Relaxed structures from a DFT study of P on Ir's site at the 1/2⟨110⟩ 60° dislocation in Ir (Fm-3m)

They can include metastable forms and reference structures, such as a clean host or a free molecule. Learned potentials proposed many of the starting structures, and made any amorphous part.

The defect in the dipole's cell (Ir629P), relaxed in PBEsol with the first 423 atoms held:
630
Lattice="41.2196 0 -0.6772 1.2199 26.5685 0.7014 0 0 8.1259" pbc="T T T"
Ir 34.02 0.874 -0.262
Ir 29.19 1.041 -0.292
Ir 24.336 1.26 -0.314
Ir 38.848 0.854 -0.192
Ir 35.643 3.057 -0.193
Ir 30.854 3.17 -0.224
Ir 26.027 3.374 -0.24
Ir 32.51 5.323 -0.163
Ir 27.737 5.492 -0.171
Ir 22.82 5.698 -0.175
Ir 40.429 3.069 -0.131
Ir 37.247 5.254 -0.142
Ir 24.94 7.872 -0.109
Ir 20.484 8.04 -0.073
Ir 26.536 10.019 -0.053
Ir 16.011 7.983 0.024
Ir 21.998 10.23 -0.01
Ir 23.564 12.403 0.025
Ir 17.475 10.246 0.074
Ir 19.005 12.484 0.07
Ir 25.146 14.57 0.064
Ir 15.953 14.682 0.139
Ir 20.551 14.695 0.09
Ir 22.118 16.889 0.12
Ir 12.946 10.178 0.213
Ir 14.444 12.432 0.158
Ir 11.351 14.57 0.23
Ir 23.715 19.074 0.159
Ir 25.382 21.24 0.206
Ir 11.497 7.925 0.259
Ir 9.859 12.287 0.304
Ir 27.056 23.379 0.269
Ir 28.732 25.497 0.338
Ir 23.893 25.694 0.313
Ir 8.376 9.992 0.387
Ir 5.27 12.09 0.448
Ir 6.76 14.384 0.36
Ir 2.274 7.549 0.544
Ir 6.922 7.704 0.468
Ir 3.773 9.811 0.503
Ir 2.463 0.949 0.604
Ir 3.997 3.19 0.607
Ir 0.762 5.301 0.563
Ir 5.506 5.436 0.586
Ir 7.292 1.122 0.678
Ir 8.803 3.365 0.669
Ir 10.305 5.602 0.677
Ir 12.145 1.304 0.775
Ir 17.028 1.386 0.948
Ir 13.699 3.519 0.879
Ir 21.9 1.357 1.022
Ir 18.641 3.585 1.041
Ir 36.431 0.846 1.119
Ir 31.609 0.943 1.074
Ir 26.766 1.15 1.052
Ir 33.252 3.097 1.143
Ir 28.447 3.265 1.122
Ir 23.597 3.489 1.104
Ir 15.245 5.711 1.092
Ir 38.034 3.048 1.187
Ir 34.88 5.274 1.2
Ir 39.614 5.263 1.228
Ir 30.131 5.398 1.186
Ir 25.317 5.599 1.183
Ir 20.22 5.746 1.175
Ir 27.206 7.746 1.238
Ir 18.258 8.008 1.315
Ir 22.705 7.995 1.259
Ir 24.265 10.141 1.319
Ir 2.131 25.277 1.271
Ir 19.733 10.259 1.379
Ir 21.284 12.469 1.398
Ir 22.851 14.649 1.43
Ir 5.482 23.209 1.39
Ir 6.988 25.452 1.382
Ir 13.752 7.978 1.495
Ir 15.216 10.219 1.49
Ir 16.726 12.467 1.462
Ir 13.652 14.636 1.533
Ir 18.251 14.704 1.465
Ir 24.428 16.827 1.468
Ir 15.171 16.891 1.512
Ir 19.802 16.921 1.481
Ir 12.038 19.034 1.535
Ir 16.707 19.131 1.51
Ir 21.382 19.122 1.511
Ir 8.789 21.141 1.481
Ir 13.537 21.285 1.504
Ir 18.272 21.353 1.531
Ir 10.291 23.387 1.456
Ir 15.081 23.522 1.514
Ir 11.82 25.629 1.454
Ir 12.154 12.372 1.579
Ir 9.054 14.484 1.645
Ir 10.546 16.768 1.584
Ir 7.398 18.868 1.626
Ir 23.007 21.306 1.554
Ir 24.653 23.467 1.613
Ir 19.867 23.557 1.579
Ir 16.652 25.742 1.564
Ir 21.483 25.749 1.647
Ir 9.222 7.81 1.74
Ir 10.664 10.097 1.656
Ir 7.565 12.187 1.735
Ir 5.95 16.577 1.71
Ir 26.309 25.604 1.682
Ir 6.079 9.893 1.807
Ir 0.049 0.886 1.904
Ir 1.602 3.119 1.934
Ir 3.131 5.362 1.928
Ir 4.603 7.618 1.871
Ir 4.875 1.031 1.997
Ir 6.399 3.274 1.99
Ir 7.892 5.521 1.958
Ir 9.719 1.218 2.072
Ir 11.224 3.461 2.081
Ir 14.583 1.353 2.225
Ir 19.468 1.397 2.347
Ir 16.165 3.555 2.34
Ir 12.782 5.647 2.277
Ir 34.02 0.874 2.447
Ir 29.19 1.041 2.416
Ir 24.336 1.26 2.395
Ir 21.138 3.581 2.435
Ir 38.848 0.854 2.517
Ir 35.643 3.057 2.515
Ir 30.854 3.17 2.485
Ir 26.027 3.374 2.469
Ir 32.51 5.323 2.546
Ir 27.737 5.492 2.538
Ir 17.706 5.741 2.507
Ir 22.82 5.698 2.534
Ir 40.429 3.069 2.577
Ir 37.247 5.254 2.567
Ir 24.94 7.872 2.6
Ir 20.484 8.04 2.636
Ir 16.011 7.983 2.732
Ir 26.536 10.019 2.656
Ir 21.998 10.23 2.698
Ir 23.564 12.403 2.733
Ir 3.046 23.114 2.665
Ir 4.559 25.355 2.693
Ir 17.475 10.246 2.783
Ir 19.005 12.484 2.778
Ir 25.146 14.57 2.772
Ir 15.953 14.682 2.848
Ir 20.551 14.695 2.799
Ir 17.486 16.921 2.847
Ir 22.118 16.889 2.828
Ir 6.395 21.055 2.807
Ir 11.166 21.22 2.848
Ir 7.888 23.301 2.78
Ir 12.688 23.464 2.837
Ir 9.407 25.544 2.772
Ir 12.946 10.178 2.922
Ir 14.444 12.432 2.867
Ir 11.351 14.57 2.938
Ir 12.857 16.839 2.896
Ir 9.711 18.96 2.923
Ir 14.371 19.093 2.871
Ir 19.045 19.142 2.863
Ir 23.715 19.074 2.867
Ir 25.382 21.24 2.915
Ir 15.905 21.333 2.87
Ir 20.639 21.343 2.898
Ir 17.475 23.554 2.904
Ir 14.233 25.7 2.857
Ir 11.497 7.925 2.968
Ir 9.859 12.287 3.013
Ir 8.244 16.68 2.993
Ir 27.056 23.379 2.977
Ir 22.258 23.529 2.953
Ir 28.732 25.497 3.046
Ir 23.893 25.694 3.022
Ir 19.07 25.762 2.969
Ir 8.376 9.992 3.096
Ir 6.76 14.384 3.069
Ir 6.922 7.704 3.177
Ir 3.773 9.811 3.212
Ir 5.27 12.09 3.156
Ir 2.463 0.949 3.312
Ir 3.997 3.19 3.316
Ir 0.762 5.301 3.272
Ir 5.506 5.436 3.295
Ir 2.274 7.549 3.253
Ir 7.292 1.122 3.386
Ir 8.803 3.365 3.377
Ir 10.305 5.602 3.386
Ir 12.145 1.304 3.484
Ir 13.699 3.519 3.587
Ir 17.028 1.386 3.657
Ir 21.9 1.357 3.731
Ir 18.641 3.585 3.749
Ir 36.431 0.846 3.828
Ir 31.609 0.943 3.783
Ir 26.766 1.15 3.761
Ir 28.447 3.265 3.831
Ir 23.597 3.489 3.813
Ir 15.245 5.711 3.801
Ir 38.034 3.048 3.895
Ir 33.252 3.097 3.852
Ir 34.88 5.274 3.908
Ir 39.614 5.263 3.937
Ir 30.131 5.398 3.894
Ir 25.317 5.599 3.892
Ir 20.22 5.746 3.883
Ir 27.206 7.746 3.947
Ir 18.258 8.008 4.023
Ir 22.705 7.995 3.968
Ir 24.265 10.141 4.028
Ir 2.131 25.277 3.98
Ir 19.733 10.259 4.088
Ir 21.284 12.469 4.106
Ir 22.851 14.649 4.139
Ir 5.482 23.209 4.098
Ir 6.988 25.452 4.091
Ir 13.752 7.978 4.203
Ir 15.216 10.219 4.199
Ir 16.726 12.467 4.17
Ir 13.652 14.636 4.241
Ir 18.251 14.704 4.174
Ir 24.428 16.827 4.177
Ir 15.171 16.891 4.221
Ir 19.802 16.921 4.19
Ir 12.038 19.034 4.244
Ir 16.707 19.132 4.218
Ir 21.382 19.122 4.219
Ir 8.789 21.141 4.19
Ir 13.537 21.285 4.213
Ir 18.272 21.353 4.239
Ir 10.291 23.387 4.164
Ir 15.081 23.522 4.222
Ir 11.82 25.629 4.163
Ir 12.154 12.372 4.288
Ir 10.546 16.768 4.292
Ir 7.398 18.868 4.335
Ir 23.007 21.306 4.263
Ir 24.653 23.467 4.322
Ir 19.867 23.557 4.287
Ir 16.652 25.742 4.273
Ir 9.222 7.81 4.449
Ir 10.664 10.097 4.365
Ir 7.565 12.187 4.444
Ir 9.054 14.484 4.353
Ir 5.95 16.577 4.419
Ir 26.309 25.604 4.39
Ir 21.483 25.749 4.355
Ir 6.079 9.893 4.516
Ir 0.049 0.886 4.613
Ir 1.602 3.119 4.642
Ir 3.131 5.362 4.637
Ir 4.603 7.618 4.579
Ir 4.875 1.031 4.705
Ir 6.399 3.274 4.699
Ir 7.892 5.521 4.667
Ir 9.719 1.218 4.78
Ir 11.224 3.461 4.79
Ir 14.583 1.353 4.933
Ir 16.165 3.555 5.048
Ir 12.782 5.647 4.985
Ir 29.19 1.041 5.125
Ir 24.336 1.26 5.103
Ir 19.468 1.397 5.056
Ir 21.138 3.581 5.144
Ir 34.02 0.874 5.156
Ir 38.848 0.854 5.226
Ir 35.643 3.057 5.224
Ir 30.854 3.17 5.194
Ir 26.027 3.374 5.178
Ir 27.737 5.492 5.246
Ir 17.706 5.741 5.216
Ir 22.82 5.698 5.243
Ir 40.429 3.069 5.286
Ir 32.51 5.323 5.254
Ir 37.247 5.254 5.275
Ir 24.94 7.872 5.308
Ir 20.484 8.04 5.344
Ir 16.011 7.983 5.441
Ir 26.536 10.019 5.365
Ir 21.998 10.23 5.407
Ir 23.564 12.403 5.442
Ir 3.046 23.114 5.374
Ir 4.559 25.355 5.402
Ir 17.475 10.246 5.492
Ir 19.005 12.484 5.487
Ir 25.146 14.57 5.481
Ir 20.551 14.695 5.508
Ir 22.118 16.889 5.537
Ir 6.395 21.055 5.516
Ir 7.888 23.301 5.489
Ir 12.688 23.464 5.546
Ir 9.407 25.544 5.481
Ir 12.946 10.178 5.63
Ir 14.444 12.432 5.576
Ir 11.351 14.57 5.647
Ir 15.953 14.682 5.556
Ir 12.857 16.839 5.605
Ir 17.486 16.921 5.556
Ir 9.711 18.96 5.631
Ir 14.371 19.093 5.58
Ir 19.045 19.142 5.572
Ir 23.715 19.074 5.576
Ir 11.166 21.22 5.557
Ir 25.382 21.24 5.623
Ir 15.905 21.333 5.579
Ir 20.639 21.343 5.607
Ir 17.475 23.554 5.613
Ir 14.233 25.7 5.565
Ir 11.497 7.925 5.676
Ir 9.859 12.287 5.722
Ir 8.244 16.68 5.702
Ir 27.056 23.379 5.686
Ir 22.258 23.529 5.662
Ir 23.893 25.694 5.73
Ir 19.07 25.762 5.678
Ir 8.376 9.992 5.804
Ir 6.76 14.384 5.778
Ir 28.732 25.497 5.755
Ir 6.922 7.704 5.885
Ir 3.773 9.811 5.921
Ir 5.27 12.09 5.865
Ir 2.463 0.949 6.021
Ir 3.997 3.19 6.024
Ir 0.762 5.301 5.981
Ir 5.506 5.436 6.003
Ir 2.274 7.549 5.961
Ir 7.292 1.122 6.095
Ir 8.803 3.365 6.086
Ir 10.305 5.602 6.094
Ir 12.145 1.304 6.192
Ir 13.699 3.519 6.296
Ir 17.028 1.386 6.366
Ir 21.9 1.357 6.439
Ir 36.431 0.846 6.537
Ir 31.609 0.943 6.492
Ir 26.766 1.15 6.47
Ir 28.447 3.265 6.539
Ir 23.597 3.489 6.521
Ir 18.641 3.585 6.458
Ir 15.245 5.711 6.509
Ir 38.034 3.048 6.604
Ir 33.252 3.097 6.561
Ir 34.88 5.274 6.617
Ir 39.614 5.263 6.645
Ir 30.131 5.398 6.603
Ir 25.317 5.599 6.6
Ir 20.22 5.746 6.592
Ir 27.206 7.746 6.655
Ir 18.258 8.008 6.732
Ir 22.705 7.995 6.677
Ir 24.265 10.141 6.737
Ir 2.131 25.277 6.689
Ir 19.733 10.259 6.796
Ir 21.284 12.469 6.815
Ir 22.851 14.649 6.848
Ir 5.482 23.209 6.807
Ir 6.988 25.452 6.799
Ir 13.752 7.978 6.912
Ir 15.216 10.219 6.908
Ir 16.726 12.467 6.879
Ir 18.251 14.704 6.882
Ir 24.428 16.827 6.886
Ir 15.171 16.891 6.929
Ir 19.802 16.921 6.899
Ir 16.707 19.132 6.927
Ir 21.382 19.122 6.928
Ir 8.789 21.141 6.899
Ir 13.537 21.285 6.922
Ir 18.272 21.353 6.948
Ir 10.291 23.387 6.873
Ir 15.081 23.522 6.931
Ir 11.82 25.629 6.871
Ir 12.154 12.372 6.997
Ir 13.652 14.636 6.95
Ir 10.546 16.768 7.001
Ir 7.398 18.868 7.043
Ir 12.038 19.034 6.952
Ir 23.007 21.306 6.971
Ir 24.653 23.467 7.03
Ir 19.867 23.557 6.996
Ir 16.652 25.742 6.982
Ir 10.664 10.097 7.074
Ir 9.054 14.484 7.062
Ir 5.95 16.577 7.128
Ir 26.309 25.604 7.099
Ir 21.483 25.749 7.064
Ir 9.222 7.81 7.158
Ir 6.079 9.893 7.224
Ir 7.565 12.187 7.153
Ir 0.049 0.886 7.322
Ir 3.131 5.362 7.346
Ir 4.603 7.618 7.288
Ir 4.875 1.031 7.414
Ir 1.602 3.119 7.351
Ir 6.399 3.274 7.407
Ir 7.892 5.521 7.376
Ir 9.719 1.218 7.489
Ir 11.224 3.461 7.498
Ir 14.583 1.353 7.642
Ir 12.782 5.647 7.694
Ir 19.468 1.397 7.765
Ir 16.165 3.555 7.757
Ir 21.138 3.581 7.852
Ir 17.706 5.741 7.925
Ir 3.046 23.114 8.083
Ir 4.559 25.355 8.11
Ir 6.395 21.055 8.225
Ir 7.888 23.301 8.198
Ir 9.407 25.544 8.19
Ir 12.857 16.839 8.313
Ir 17.486 16.921 8.265
Ir 9.711 18.96 8.34
Ir 14.371 19.093 8.289
Ir 19.045 19.142 8.28
Ir 11.166 21.22 8.266
Ir 15.905 21.333 8.287
Ir 20.639 21.343 8.316
Ir 12.688 23.464 8.254
Ir 17.475 23.554 8.321
Ir 14.233 25.7 8.274
Ir 8.244 16.68 8.411
Ir 22.258 23.529 8.371
Ir 19.07 25.762 8.387
Ir 34.147 7.498 -0.12
Ir 38.823 7.466 -0.118
Ir 29.503 7.642 -0.119
Ir 35.732 9.692 -0.088
Ir 40.366 9.703 -0.116
Ir 31.117 9.813 -0.074
Ir 37.291 11.895 -0.076
Ir 38.814 14.142 -0.058
Ir 40.324 16.382 -0.084
Ir 41.799 18.627 -0.059
Ir 32.692 11.974 -0.037
Ir 28.118 12.182 -0.007
Ir 34.267 14.157 0.006
Ir 29.711 14.351 0.036
Ir 31.294 16.505 0.086
Ir 26.73 16.74 0.109
Ir 37.303 18.692 0.119
Ir 32.878 18.643 0.152
Ir 28.345 18.902 0.16
Ir 35.243 20.861 0.223
Ir 30.178 21.047 0.215
Ir 40.243 20.885 0.273
Ir 36.834 23.023 0.342
Ir 31.899 23.157 0.291
Ir 3.659 16.478 0.442
Ir 38.467 25.215 0.429
Ir 33.595 25.279 0.369
Ir 0.669 11.954 0.549
Ir 2.167 14.212 0.511
Ir 41.784 23.076 0.468
Ir 36.484 7.467 1.236
Ir 41.159 7.496 1.232
Ir 31.817 7.556 1.233
Ir 41.094 14.165 1.248
Ir 33.42 9.733 1.275
Ir 38.051 9.679 1.251
Ir 28.819 9.905 1.288
Ir 34.992 11.923 1.303
Ir 39.586 11.918 1.256
Ir 30.401 12.074 1.334
Ir 36.534 14.141 1.325
Ir 37.98 16.388 1.271
Ir 3.972 20.984 1.346
Ir 25.841 12.299 1.363
Ir 31.988 14.237 1.372
Ir 27.431 14.466 1.406
Ir 33.584 16.412 1.419
Ir 39.547 18.612 1.391
Ir 29.015 16.632 1.453
Ir 35.075 18.604 1.517
Ir 30.623 18.784 1.512
Ir 26.04 19 1.515
Ir 32.636 20.933 1.576
Ir 37.781 20.878 1.606
Ir 27.77 21.151 1.568
Ir 29.471 23.273 1.634
Ir 34.341 23.047 1.666
Ir 39.325 23.046 1.746
Ir 36.028 25.22 1.747
Ir 31.16 25.385 1.706
Ir 4.464 14.288 1.791
Ir 2.834 18.654 1.849
Ir 40.912 25.244 1.848
Ir 1.461 9.748 1.892
Ir 2.971 12.012 1.857
Ir 1.378 16.411 1.878
Ir 1.474 20.936 2.425
Ir 34.147 7.498 2.589
Ir 38.822 7.469 2.593
Ir 29.502 7.641 2.589
Ir 35.732 9.687 2.619
Ir 40.367 9.703 2.592
Ir 31.113 9.809 2.635
Ir 37.291 11.894 2.632
Ir 38.813 14.143 2.642
Ir 40.307 16.377 2.608
Ir 41.798 18.629 2.648
Ir 32.694 11.983 2.672
Ir 28.118 12.182 2.701
Ir 34.265 14.167 2.712
Ir 29.71 14.349 2.744
Ir 35.808 16.366 2.736
Ir 31.293 16.507 2.788
Ir 26.732 16.741 2.82
Ir 37.305 18.578 2.791
Ir 32.854 18.648 2.869
Ir 28.346 18.903 2.872
Ir 35.248 20.887 2.947
Ir 30.181 21.047 2.924
Ir 40.241 20.881 2.985
Ir 31.901 23.156 3
Ir 5.104 18.753 3.077
Ir 36.842 23.026 3.055
Ir 38.467 25.217 3.138
Ir 33.596 25.277 3.078
Ir 2.169 14.212 3.218
Ir 3.657 16.477 3.153
Ir 41.781 23.074 3.177
Ir 0.669 11.953 3.255
Ir 36.484 7.466 3.944
Ir 41.159 7.497 3.941
Ir 31.818 7.557 3.942
Ir 33.42 9.735 3.982
Ir 38.05 9.684 3.955
Ir 28.818 9.905 3.998
Ir 34.993 11.924 4.011
Ir 39.59 11.921 3.964
Ir 30.402 12.073 4.042
Ir 36.548 14.116 4.028
Ir 41.098 14.158 3.953
Ir 38.071 16.354 4.035
Ir 25.842 12.3 4.071
Ir 31.985 14.243 4.085
Ir 27.432 14.469 4.115
Ir 33.555 16.409 4.124
Ir 39.538 18.611 4.105
Ir 3.974 20.982 4.056
Ir 29.038 16.629 4.163
Ir 35.085 18.571 4.18
Ir 30.625 18.788 4.23
Ir 26.04 19.001 4.224
Ir 32.643 20.937 4.283
Ir 37.773 20.864 4.296
Ir 27.772 21.152 4.275
Ir 29.472 23.273 4.342
Ir 34.359 23.04 4.378
Ir 31.16 25.385 4.414
Ir 4.464 14.287 4.5
Ir 39.318 23.044 4.454
Ir 36.026 25.222 4.456
Ir 1.461 9.749 4.601
Ir 2.971 12.012 4.566
Ir 1.36 16.41 4.582
Ir 2.834 18.651 4.555
Ir 40.907 25.242 4.556
Ir 1.479 20.936 5.132
Ir 34.147 7.497 5.297
Ir 38.821 7.47 5.298
Ir 29.501 7.64 5.297
Ir 35.733 9.687 5.327
Ir 40.365 9.705 5.3
Ir 31.113 9.808 5.343
Ir 37.299 11.874 5.33
Ir 38.822 14.128 5.347
Ir 40.338 16.376 5.326
Ir 32.694 11.982 5.384
Ir 28.118 12.183 5.41
Ir 34.263 14.155 5.414
Ir 35.82 16.355 5.431
Ir 41.797 18.629 5.36
Ir 29.709 14.349 5.456
Ir 31.301 16.509 5.515
Ir 26.732 16.74 5.525
Ir 37.29 18.608 5.534
Ir 32.887 18.647 5.578
Ir 28.343 18.902 5.58
Ir 30.179 21.047 5.634
Ir 35.191 20.842 5.666
Ir 40.242 20.883 5.692
Ir 31.901 23.158 5.707
Ir 5.102 18.754 5.785
Ir 36.814 23.013 5.757
Ir 38.457 25.21 5.847
Ir 33.595 25.28 5.787
Ir 2.167 14.211 5.928
Ir 3.653 16.476 5.856
Ir 41.785 23.075 5.885
Ir 0.669 11.953 5.966
Ir 41.159 7.498 6.649
Ir 36.483 7.467 6.654
Ir 31.817 7.556 6.651
Ir 33.42 9.732 6.689
Ir 38.051 9.678 6.673
Ir 28.818 9.904 6.706
Ir 34.995 11.915 6.717
Ir 39.587 11.915 6.677
Ir 30.399 12.071 6.75
Ir 36.551 14.096 6.725
Ir 41.095 14.163 6.666
Ir 38.064 16.365 6.745
Ir 25.841 12.3 6.78
Ir 31.986 14.231 6.794
Ir 27.431 14.466 6.824
Ir 39.543 18.614 6.811
Ir 3.973 20.984 6.764
Ir 33.58 16.39 6.869
Ir 29.017 16.633 6.873
Ir 30.63 18.785 6.93
Ir 26.038 19 6.933
Ir 35.121 18.497 6.97
Ir 32.64 20.936 6.995
Ir 37.792 20.892 6.992
Ir 27.772 21.152 6.984
Ir 34.34 23.046 7.087
Ir 29.473 23.274 7.05
Ir 31.16 25.386 7.123
Ir 4.462 14.288 7.209
Ir 39.336 23.051 7.166
Ir 36.025 25.219 7.165
Ir 1.46 9.748 7.309
Ir 2.97 12.012 7.274
Ir 1.378 16.411 7.299
Ir 2.835 18.653 7.263
Ir 40.913 25.246 7.264
Ir 1.482 20.936 7.843
P 35.879 16.121 7.904
Ir 5.103 18.754 8.494
